Relaxed structures: C2/m In2Si2O7(110) on Pnnm FeAs2(010)

3 cells of In2Si2O7(110) on 5 of FeAs2(010), with [1-1-2] along [10-2]; the film is strained by +2.2% and −3.5% in the plane and +1.1% along its normal. The learned potential PET-MAD placed the film on the substrate, for up to three pairs of terminations. DFT then relaxed up to 6 Å on each side of the interface, with the rest of the substrate held and the rest of the film rigid, and the same atoms of each slab alone.

The interface (80 As, 40 Fe, 24 In, 84 O and 24 Si atoms), relaxed in r2SCAN+rVV10:
252
Lattice="-5.7271 5.2411 0 -8.5907 -5.2411 0 0 0 57.6" pbc="T T F"
As -11.451 -0.95 6.955
As -8.588 -0.95 6.955
As -5.724 -0.95 6.955
As -2.861 -0.95 6.955
As -5.724 4.291 6.955
Fe -10.023 -2.553 7.913
Fe -7.16 -2.553 7.913
Fe -4.296 -2.553 7.913
Fe -7.16 2.688 7.913
Fe -4.296 2.688 7.913
As -8.586 -4.279 8.597
As -11.449 0.962 8.597
As -8.586 0.962 8.597
As -5.722 0.962 8.597
As -2.859 0.962 8.597
As -10.021 -1.678 9.985
As -7.157 -1.678 9.985
As -4.294 -1.678 9.985
As -7.157 3.563 9.985
As -4.294 3.563 9.985
Fe -8.588 -5.236 10.773
Fe -11.451 0.005 10.773
Fe -8.588 0.005 10.773
Fe -5.724 0.005 10.773
Fe -2.861 0.005 10.773
As -10.02 -3.574 11.59
As -7.157 -3.574 11.59
As -10.02 1.667 11.59
As -7.157 1.667 11.59
As -4.293 1.667 11.59
As -11.454 -0.935 12.91
As -8.591 -0.935 12.91
As -5.727 -0.935 12.91
As -2.864 -0.935 12.91
As -5.727 4.306 12.91
Fe -10.023 -2.621 13.728
Fe -7.159 -2.621 13.728
Fe -4.295 -2.621 13.728
Fe -7.159 2.621 13.728
Fe -4.295 2.621 13.728
As -8.591 -4.306 14.546
As -11.454 0.935 14.546
As -8.591 0.935 14.546
As -5.727 0.935 14.546
As -2.864 0.936 14.546
As -10.023 -1.685 15.886
As -7.159 -1.685 15.886
As -4.295 -1.685 15.886
As -7.159 3.556 15.886
As -4.295 3.556 15.886
Fe -11.454 0 16.704
Fe -8.591 0 16.704
Fe -5.727 0 16.704
Fe -2.864 0 16.704
Fe 0 0 16.704
As -10.022 -3.556 17.522
As -7.159 -3.556 17.522
As -10.022 1.685 17.522
As -7.159 1.685 17.522
As -4.295 1.685 17.522
As -11.454 -0.935 18.862
As -8.591 -0.935 18.862
As -5.727 -0.935 18.862
As -2.864 -0.935 18.862
As -5.727 4.306 18.862
Fe -10.023 -2.621 19.68
Fe -7.159 -2.621 19.68
Fe -4.295 -2.621 19.68
Fe -7.159 2.621 19.68
Fe -4.295 2.621 19.68
As -8.591 -4.306 20.498
As -11.454 0.935 20.498
As -8.591 0.935 20.498
As -5.727 0.935 20.498
As -2.864 0.936 20.498
As -10.023 -1.685 21.838
As -7.159 -1.685 21.838
As -4.295 -1.685 21.838
As -7.159 3.556 21.838
As -4.295 3.556 21.838
Fe -11.454 0 22.656
Fe -8.591 0 22.656
Fe -5.727 0 22.656
Fe -2.864 0 22.656
Fe 0 0 22.656
As -10.022 -3.556 23.474
As -7.159 -3.556 23.474
As -10.022 1.685 23.474
As -7.159 1.685 23.474
As -4.295 1.685 23.474
As -11.44 -0.951 24.805
As -8.586 -0.959 24.797
As -5.728 -0.946 24.825
As -2.875 -0.93 24.8
As -5.742 4.293 24.807
Fe -10.018 -2.629 25.621
Fe -4.287 -2.604 25.608
Fe -7.175 2.62 25.635
Fe -4.309 2.649 25.646
Fe -7.147 -2.647 25.651
As -8.645 -4.319 26.435
As -11.364 0.911 26.428
As -8.587 0.921 26.411
As -2.884 0.96 26.429
As -5.731 0.956 26.455
As -7.277 3.638 27.747
As -9.936 -1.74 27.801
As -4.302 -1.655 27.782
As -7.171 -1.625 27.769
As -4.298 3.79 27.799
Fe -11.16 -0.011 28.549
Fe -8.544 0.046 28.534
Fe -5.732 0.049 28.641
Fe -0.274 0.012 28.575
Fe -2.975 0.119 28.566
As -7.089 -3.767 28.939
As -4.279 1.817 29.148
As -7.224 1.665 29.209
As -10.012 1.757 29.422
As -10.039 -3.563 29.501
O -10.992 -0.888 30.532
O -5.722 -0.83 30.642
O -6.282 4.157 30.67
O -7.06 -3.119 30.849
O -7.501 1.908 30.999
O -4.005 2.235 30.999
In -8.97 -0.174 31.133
In -3.746 -0.175 31.095
In -8.108 -4.772 31.471
Si -11.603 -1.854 31.661
Si -6.374 -1.863 31.685
Si -7.041 3.259 31.788
O -7.602 -1.192 32.508
O -2.553 -1.207 32.521
O -12.487 -0.802 32.54
O -10.503 -2.514 32.702
O -5.301 -2.499 32.712
O -6.07 2.787 32.954
O -9.643 0.516 33.181
O -8.846 -4.546 33.335
O -4.767 0.475 33.264
Si -9.785 -3.366 33.935
Si -10.533 1.702 33.883
Si -5.638 1.637 34.018
In -8.166 -0.581 34.442
In -3.372 -0.664 34.452
In -12.97 -0.642 34.533
O -11.845 1.168 34.711
O -6.999 1.12 34.763
O -2.345 1.154 34.805
O -8.882 -2.453 34.923
O -9.655 2.635 34.9
O -4.866 2.643 35.054
O -8.385 -4.97 36.025
O -11.427 -1.358 36.034
O -6.654 -1.358 36.034
O -9.34 0.271 36.025
O -4.567 0.271 36.025
O -7.609 3.883 36.034
In -7.235 -3.281 36.48
In -8.189 1.96 36.48
In -3.417 1.96 36.48
Si -10.519 -0.361 36.941
Si -5.746 -0.361 36.941
Si -0.974 -0.361 36.941
O -11.481 0.75 37.662
O -6.709 0.75 37.662
O -1.936 0.75 37.662
O -9.733 -1.208 38.072
O -4.96 -1.208 38.072
O -5.915 4.033 38.072
O -7.982 -3.165 38.482
O -8.937 2.076 38.482
O -4.164 2.076 38.482
Si -8.946 -2.054 39.202
Si -4.174 -2.054 39.202
Si -5.128 3.187 39.202
In -12.23 0.865 39.664
In -7.457 0.865 39.664
In -2.685 0.865 39.664
O -10.125 -2.687 40.118
O -5.353 -2.686 40.118
O -12.81 -1.058 40.109
O -8.038 -1.058 40.109
O -3.265 -1.058 40.109
O -6.307 2.555 40.118
O -7.699 -3.513 41.262
O -10.74 0.099 41.271
O -5.968 0.099 41.271
O -1.195 0.099 41.271
O -8.653 1.728 41.262
O -3.881 1.728 41.262
In -11.321 -1.824 41.717
In -6.548 -1.824 41.717
In -7.503 3.417 41.717
Si -8.878 -4.145 42.178
Si -9.832 1.096 42.178
Si -5.06 1.096 42.178
O -9.84 -3.033 42.899
O -5.068 -3.033 42.899
O -6.022 2.208 42.899
O -13.819 0.249 43.309
O -9.046 0.249 43.309
O -4.274 0.249 43.309
O -12.068 -1.708 43.719
O -7.296 -1.708 43.719
O -8.25 3.533 43.719
Si -13.032 -0.597 44.439
Si -8.26 -0.597 44.439
Si -3.487 -0.597 44.439
In -10.589 -2.918 44.901
In -5.816 -2.918 44.901
In -6.771 2.323 44.901
O -12.123 0.399 45.346
O -7.351 0.399 45.346
O -2.578 0.399 45.346
O -9.439 -1.229 45.355
O -4.666 -1.229 45.355
O -5.62 4.012 45.355
O -9.08 -3.669 46.425
O -10.035 1.572 46.425
O -5.262 1.572 46.425
O -11.713 -2.106 46.592
O -6.94 -2.106 46.592
O -7.894 3.135 46.592
In -10.636 -0.333 46.934
In -5.864 -0.333 46.934
In -1.091 -0.333 46.934
Si -8.202 -2.72 47.408
Si -9.156 2.522 47.408
Si -4.384 2.522 47.408
O -9.118 -1.532 48.048
O -4.345 -1.532 48.048
O -5.3 3.709 48.048
O -7.631 -3.672 48.591
O -8.586 1.569 48.591
O -3.813 1.569 48.591
O -11.237 0.006 48.99
O -6.464 0.006 48.99
O -1.692 0.006 48.99
Si -12.362 0.977 49.748
Si -7.589 0.977 49.748
Si -2.817 0.977 49.748
In -9.844 -1.276 50.001
In -5.071 -1.276 50.001
In -6.026 3.965 50.001
O -10.684 -3.033 50.512
O -5.911 -3.033 50.512
O -6.866 2.208 50.512
O -13.226 0.005 50.721
O -8.454 0.005 50.721
O -3.681 0.005 50.721

The strained slab of C2/m In2Si2O7(110) alone (24 In, 84 O and 24 Si atoms), relaxed in r2SCAN+rVV10:
132
Lattice="-5.7271 5.2411 0 -8.5907 -5.2411 0 0 0 33.6" pbc="T T F"
O -10.34 -0.915 6.776
O -5.567 -0.915 6.776
O -6.522 4.326 6.776
O -7.144 -3.123 6.995
O -8.098 2.118 6.995
O -3.326 2.118 6.995
In -13.72 0.362 7.485
In -8.947 0.362 7.485
In -4.175 0.362 7.485
Si -11.201 -1.885 7.753
Si -6.428 -1.885 7.753
Si -7.382 3.356 7.753
O -12.329 -0.915 8.508
O -7.557 -0.915 8.508
O -2.784 -0.915 8.508
O -10.202 -2.464 8.915
O -5.43 -2.464 8.915
O -6.384 2.777 8.915
O -8.715 -4.611 9.437
O -9.669 0.63 9.437
O -4.896 0.63 9.437
Si -9.633 -3.428 10.087
Si -10.588 1.813 10.087
Si -5.815 1.813 10.087
In -12.931 -0.577 10.558
In -8.158 -0.577 10.558
In -3.386 -0.577 10.558
O -11.845 1.192 10.905
O -7.072 1.192 10.905
O -2.3 1.192 10.905
O -8.755 -2.482 11.075
O -9.71 2.76 11.075
O -4.937 2.76 11.075
O -8.393 -4.921 12.134
O -11.435 -1.31 12.144
O -6.662 -1.31 12.144
O -9.348 0.32 12.134
O -4.575 0.32 12.134
O -7.617 3.932 12.144
In -7.243 -3.233 12.59
In -8.197 2.008 12.59
In -3.425 2.008 12.59
Si -10.527 -0.313 13.051
Si -5.754 -0.313 13.051
Si -0.982 -0.313 13.051
O -11.489 0.799 13.772
O -6.717 0.799 13.772
O -1.944 0.799 13.772
O -9.741 -1.159 14.181
O -4.968 -1.159 14.181
O -5.923 4.082 14.181
O -7.99 -3.117 14.592
O -8.945 2.124 14.592
O -4.172 2.124 14.592
Si -8.954 -2.006 15.312
Si -4.182 -2.006 15.312
Si -5.136 3.235 15.312
In -12.238 0.914 15.773
In -7.465 0.914 15.773
In -2.693 0.914 15.773
O -10.133 -2.638 16.228
O -5.361 -2.638 16.228
O -12.818 -1.009 16.219
O -8.046 -1.009 16.219
O -3.273 -1.009 16.219
O -6.315 2.603 16.228
O -7.707 -3.464 17.371
O -10.748 0.148 17.381
O -5.976 0.148 17.381
O -1.203 0.148 17.381
O -8.661 1.777 17.371
O -3.889 1.777 17.371
In -11.329 -1.775 17.827
In -6.556 -1.775 17.827
In -7.511 3.466 17.827
Si -8.886 -4.096 18.288
Si -9.84 1.145 18.288
Si -5.068 1.145 18.288
O -9.848 -2.985 19.009
O -5.076 -2.985 19.009
O -6.03 2.256 19.009
O -13.827 0.298 19.418
O -9.054 0.298 19.418
O -4.282 0.298 19.418
O -12.076 -1.659 19.829
O -7.304 -1.659 19.829
O -8.258 3.582 19.829
Si -13.04 -0.548 20.549
Si -8.268 -0.548 20.549
Si -3.495 -0.548 20.549
In -10.597 -2.87 21.01
In -5.824 -2.87 21.01
In -6.779 2.371 21.01
O -9.447 -1.181 21.465
O -4.674 -1.181 21.465
O -12.132 0.448 21.456
O -7.359 0.448 21.456
O -2.586 0.448 21.456
O -5.628 4.061 21.465
O -9.088 -3.621 22.535
O -10.043 1.621 22.535
O -5.27 1.62 22.535
O -11.721 -2.057 22.701
O -6.948 -2.057 22.701
O -7.903 3.184 22.701
In -10.645 -0.284 23.044
In -5.872 -0.284 23.044
In -1.099 -0.284 23.044
Si -8.21 -2.671 23.518
Si -9.164 2.57 23.518
Si -4.392 2.57 23.518
O -9.126 -1.484 24.158
O -4.353 -1.484 24.158
O -5.308 3.758 24.158
O -7.639 -3.623 24.7
O -8.594 1.618 24.7
O -3.821 1.618 24.7
O -11.245 0.055 25.1
O -6.472 0.055 25.1
O -1.7 0.055 25.1
Si -12.37 1.025 25.858
Si -7.597 1.025 25.858
Si -2.825 1.025 25.858
In -9.852 -1.227 26.11
In -5.079 -1.227 26.11
In -6.034 4.014 26.11
O -10.692 -2.984 26.622
O -5.919 -2.984 26.622
O -6.874 2.257 26.622
O -13.234 0.054 26.831
O -8.461 0.053 26.831
O -3.689 0.054 26.831
